Relaxed structures: Fm-3m NbN(100) on P42/mnm MgSb2O6(001)

9 cells of NbN(100) on 4 of MgSb2O6(001), with [01-1] along [100]; the film is strained by −0.4% and −0.4% in the plane and +0.4% along its normal. The learned potential PET-MAD placed the film on the substrate, for up to three pairs of terminations. DFT then relaxed up to 6 Å on each side of the interface, with the rest of the substrate held and the rest of the film rigid, and the same atoms of each slab alone.

The interface (16 Mg, 54 N, 54 Nb, 96 O and 32 Sb atoms), relaxed in r2SCAN+rVV10:
252
Lattice="9.3006 0 0 0 9.3006 0 0 0 44.8" pbc="T T F"
O 1.28 1.277 6.932
O 5.931 1.277 6.932
O 3.373 3.37 6.929
O 8.024 3.37 6.929
O 1.28 5.928 6.932
O 5.931 5.928 6.932
O 3.373 8.02 6.929
O 8.024 8.02 6.929
Sb 0 0 7.369
Sb 4.651 0 7.369
Sb 0 4.65 7.369
Sb 4.651 4.65 7.369
Mg 2.325 2.324 8.543
Mg 6.975 2.324 8.543
Mg 2.325 6.974 8.543
Mg 6.975 6.974 8.543
O 3.736 0.913 8.845
O 8.386 0.913 8.845
O 0.914 3.735 8.844
O 5.565 3.735 8.844
O 3.736 5.564 8.845
O 8.386 5.564 8.845
O 0.914 8.385 8.844
O 5.565 8.385 8.844
O 1.405 1.403 10.341
O 6.055 1.403 10.341
O 3.245 3.246 10.34
O 7.895 3.246 10.34
O 1.405 6.054 10.341
O 6.055 6.054 10.341
O 3.245 7.896 10.34
O 7.895 7.896 10.34
Sb 0.001 4.649 10.38
Sb 4.651 4.649 10.38
Sb 0.001 9.299 10.38
Sb 4.651 9.299 10.38
O 3.729 0.924 11.845
O 8.379 0.924 11.845
Sb 2.326 2.325 11.839
Sb 6.976 2.325 11.839
O 0.923 3.727 11.846
O 5.574 3.727 11.846
O 3.729 5.574 11.845
O 8.379 5.574 11.845
Sb 2.326 6.975 11.839
Sb 6.976 6.975 11.839
O 0.923 8.378 11.846
O 5.574 8.378 11.846
Mg 0 0 13.409
Mg 4.65 0 13.409
O 1.437 1.437 13.409
O 6.087 1.437 13.409
O 3.213 3.213 13.409
O 7.864 3.213 13.409
Mg 0 4.65 13.409
Mg 4.65 4.65 13.409
O 1.437 6.087 13.409
O 6.087 6.087 13.409
O 3.213 7.864 13.409
O 7.864 7.864 13.409
O 3.729 0.921 14.994
O 8.38 0.921 14.994
Sb 2.325 2.325 14.959
Sb 6.975 2.325 14.959
O 0.921 3.729 14.994
O 5.571 3.729 14.994
O 3.729 5.571 14.994
O 8.38 5.571 14.994
Sb 2.325 6.975 14.959
Sb 6.975 6.975 14.959
O 0.921 8.38 14.994
O 5.571 8.38 14.994
Sb 0 0 16.485
Sb 4.65 0 16.485
O 1.404 1.404 16.45
O 6.055 1.404 16.45
O 3.246 3.246 16.45
O 7.896 3.246 16.45
Sb 0 4.65 16.485
Sb 4.65 4.65 16.485
O 1.404 6.055 16.45
O 6.055 6.055 16.45
O 3.246 7.896 16.45
O 7.896 7.896 16.45
O 3.762 0.888 18.035
O 8.412 0.888 18.035
Mg 2.325 2.325 18.035
Mg 6.975 2.325 18.035
O 0.888 3.762 18.035
O 5.539 3.762 18.035
O 3.762 5.539 18.035
O 8.412 5.539 18.035
Mg 2.325 6.975 18.035
Mg 6.975 6.975 18.035
O 0.888 8.412 18.035
O 5.539 8.412 18.035
Sb 4.659 0.005 19.594
O 1.382 1.389 19.612
O 6.052 1.411 19.601
O 3.242 3.235 19.624
O 7.921 3.253 19.599
Sb 4.64 4.64 19.578
Sb 0.009 4.666 19.596
O 6.041 6.049 19.621
O 1.408 6.07 19.607
O 3.257 7.909 19.606
O 7.894 7.879 19.611
Sb 9.283 9.28 19.588
O 8.345 0.87 21.085
O 3.747 0.951 21.097
Sb 2.289 2.299 21.084
Sb 7.004 2.319 21.061
O 5.568 3.713 21.06
O 0.976 3.786 21.096
O 3.711 5.555 21.067
O 8.435 5.62 21.11
Sb 2.322 7.004 21.078
Sb 6.96 6.96 21.092
O 0.897 8.378 21.099
O 5.623 8.443 21.108
O 8.013 3.32 22.47
O 3.352 7.995 22.492
O 1.277 1.416 22.598
Mg 4.564 4.537 22.643
O 6.034 6.018 22.619
O 6.176 1.608 22.69
O 3.147 3.077 22.706
O 1.604 6.168 22.702
O 7.802 7.793 22.675
Mg 4.744 0.189 22.78
Mg 0.168 4.745 22.814
Mg 9.198 9.224 22.807
Sb 7.047 2.899 24.103
Sb 2.935 6.996 24.11
Sb 2.107 2.256 24.194
Sb 6.883 6.839 24.211
O 5.336 3.755 24.329
O 3.718 5.25 24.317
O 8.229 0.667 24.532
O 0.743 8.311 24.478
O 4.22 1.158 24.611
O 1.206 4.042 24.56
O 7.779 4.904 24.559
O 4.932 7.658 24.617
Nb 4.522 4.497 26.01
Nb 1.297 7.822 26.113
Nb 7.763 1.288 26.168
Nb 4.62 1.311 26.43
Nb 1.383 4.549 26.58
N 5.992 5.878 26.642
N 0.004 6.185 26.559
N 3.13 3.049 26.651
N 6.197 9.196 26.686
N 9.169 2.906 26.778
N 6.066 2.954 26.805
Nb 7.783 4.582 26.751
N 3.062 5.975 26.797
Nb 4.655 7.595 26.793
N 2.977 9.098 26.751
Nb 1.494 1.412 26.919
Nb 7.629 7.532 26.908
N 9.181 9.158 26.927
N 4.506 1.365 28.746
N 7.648 1.352 28.798
N 1.425 4.44 28.825
Nb 9.243 6.017 28.765
Nb 6.074 6.084 28.822
N 1.447 7.546 28.812
Nb 6.096 2.916 28.882
Nb 3.066 3.003 28.879
N 4.603 4.518 28.865
Nb 3.011 6.009 28.905
Nb 2.892 9.117 28.916
Nb 6.098 9.187 28.889
N 1.47 1.477 29.048
Nb 9.107 2.88 28.971
N 7.626 4.506 28.953
N 4.498 7.627 28.984
N 7.701 7.598 29.035
Nb 9.27 9.154 29.011
Nb 4.538 1.414 30.976
Nb 7.661 1.57 31.059
N 2.909 2.783 31.098
N 0.108 2.913 31.142
N 5.977 3.002 31.118
Nb 7.693 4.321 31.141
Nb 1.619 4.51 31.077
Nb 4.36 4.467 31.098
N 6.078 5.826 31.065
N 9.215 6.026 31.091
N 3.024 6.227 31.126
Nb 4.77 7.57 31.148
Nb 1.424 7.729 31.068
N 3.155 9.055 31.11
N 6.165 9.279 31.114
Nb 1.457 1.161 31.21
Nb 7.463 7.521 31.172
N 8.992 9.121 31.167
N 1.453 1.421 33.289
N 4.553 1.421 33.289
N 7.653 1.421 33.289
Nb 3.003 2.971 33.289
Nb 6.103 2.971 33.289
Nb 9.204 2.971 33.289
N 1.453 4.521 33.289
N 4.553 4.521 33.289
N 7.653 4.521 33.289
Nb 3.003 6.071 33.289
Nb 6.103 6.071 33.289
Nb 9.204 6.071 33.289
N 1.453 7.621 33.289
N 4.553 7.621 33.289
N 7.653 7.621 33.289
Nb 3.003 9.171 33.289
Nb 6.103 9.171 33.289
Nb 9.204 9.171 33.289
N 3.004 2.972 35.456
N 6.104 2.972 35.456
N 9.204 2.972 35.456
N 3.004 6.072 35.456
N 6.104 6.072 35.456
N 9.204 6.072 35.456
N 3.004 9.172 35.456
N 6.104 9.172 35.456
N 9.204 9.172 35.456
Nb 1.453 1.421 35.65
Nb 4.554 1.421 35.65
Nb 7.654 1.421 35.65
Nb 1.453 4.521 35.65
Nb 4.554 4.521 35.65
Nb 7.654 4.521 35.65
Nb 1.453 7.622 35.65
Nb 4.554 7.622 35.65
Nb 7.654 7.622 35.65
Nb 3.009 2.97 37.574
Nb 6.109 2.97 37.574
Nb 9.21 2.97 37.574
Nb 3.009 6.07 37.574
Nb 6.109 6.07 37.574
Nb 9.21 6.07 37.574
Nb 3.009 9.17 37.574
Nb 6.109 9.17 37.574
Nb 9.21 9.17 37.574
N 1.461 1.421 37.852
N 4.561 1.421 37.852
N 7.662 1.421 37.852
N 1.461 4.521 37.852
N 4.561 4.521 37.852
N 7.662 4.521 37.852
N 1.461 7.621 37.852
N 4.561 7.621 37.852
N 7.662 7.621 37.852

The strained slab of Fm-3m NbN(100) alone (54 N and 54 Nb atoms), relaxed in r2SCAN+rVV10:
108
Lattice="9.3006 0 0 0 9.3006 0 0 0 25.6" pbc="T T F"
N 2.996 2.974 7.041
N 6.1 2.963 7.039
N 9.198 2.97 7.024
N 2.998 6.07 7.024
N 6.096 6.075 7.036
N 9.199 6.062 7.038
N 2.999 9.163 7.043
N 6.098 9.17 7.023
N 9.196 9.174 7.039
Nb 1.451 1.415 7.382
Nb 4.535 1.423 7.382
Nb 7.65 1.425 7.382
Nb 1.449 4.525 7.382
Nb 4.553 4.516 7.381
Nb 7.634 4.523 7.38
Nb 1.433 7.622 7.381
Nb 4.55 7.625 7.382
Nb 7.651 7.615 7.38
Nb 9.226 2.962 9.321
Nb 3.026 6.062 9.321
Nb 6.126 9.163 9.321
Nb 3.017 2.942 9.355
Nb 6.114 2.961 9.352
Nb 6.117 6.042 9.351
Nb 9.215 6.062 9.351
Nb 9.218 9.143 9.354
Nb 3.015 9.162 9.355
N 1.466 1.403 9.508
N 4.578 1.407 9.505
N 7.675 1.407 9.508
N 1.474 4.507 9.508
N 4.566 4.503 9.506
N 7.678 4.507 9.503
N 1.478 7.607 9.505
N 4.574 7.607 9.508
N 7.666 7.604 9.505
N 0.044 3.082 11.547
N 3.148 6.179 11.547
N 6.248 9.279 11.547
N 3.002 2.886 11.622
N 6.04 2.934 11.614
N 6.102 5.987 11.619
N 9.137 6.036 11.613
N 2.937 9.136 11.617
N 9.203 9.084 11.621
Nb 4.578 1.263 11.8
Nb 1.331 1.422 11.805
Nb 7.792 1.546 11.803
Nb 7.676 4.367 11.801
Nb 4.437 4.521 11.806
Nb 1.588 4.651 11.803
Nb 1.477 7.463 11.801
Nb 7.536 7.62 11.806
Nb 4.689 7.75 11.803
N 1.454 1.384 13.902
N 4.554 1.384 13.902
N 7.655 1.384 13.902
Nb 3.004 2.934 13.902
Nb 6.104 2.934 13.902
Nb 9.205 2.934 13.902
N 1.454 4.484 13.902
N 4.554 4.484 13.902
N 7.655 4.484 13.902
Nb 3.004 6.034 13.902
Nb 6.104 6.034 13.902
Nb 9.205 6.034 13.902
N 1.454 7.584 13.902
N 4.554 7.584 13.902
N 7.655 7.584 13.902
Nb 3.004 9.134 13.902
Nb 6.104 9.134 13.902
Nb 9.205 9.134 13.902
N 3.005 2.935 16.069
N 6.105 2.935 16.069
N 9.205 2.935 16.069
N 3.005 6.035 16.069
N 6.105 6.035 16.069
N 9.205 6.035 16.069
N 3.005 9.135 16.069
N 6.105 9.135 16.069
N 9.205 9.135 16.069
Nb 1.455 1.385 16.263
Nb 4.555 1.385 16.263
Nb 7.655 1.385 16.263
Nb 1.455 4.485 16.263
Nb 4.555 4.485 16.263
Nb 7.655 4.485 16.263
Nb 1.455 7.585 16.263
Nb 4.555 7.585 16.263
Nb 7.655 7.585 16.263
Nb 3.011 2.933 18.187
Nb 6.111 2.933 18.187
Nb 9.211 2.933 18.187
Nb 3.011 6.033 18.187
Nb 6.111 6.033 18.187
Nb 9.211 6.033 18.187
Nb 3.011 9.133 18.187
Nb 6.111 9.133 18.187
Nb 9.211 9.133 18.187
N 1.462 1.384 18.465
N 4.562 1.384 18.465
N 7.663 1.384 18.465
N 1.462 4.484 18.465
N 4.562 4.484 18.465
N 7.663 4.484 18.465
N 1.462 7.585 18.465
N 4.562 7.585 18.465
N 7.663 7.585 18.465
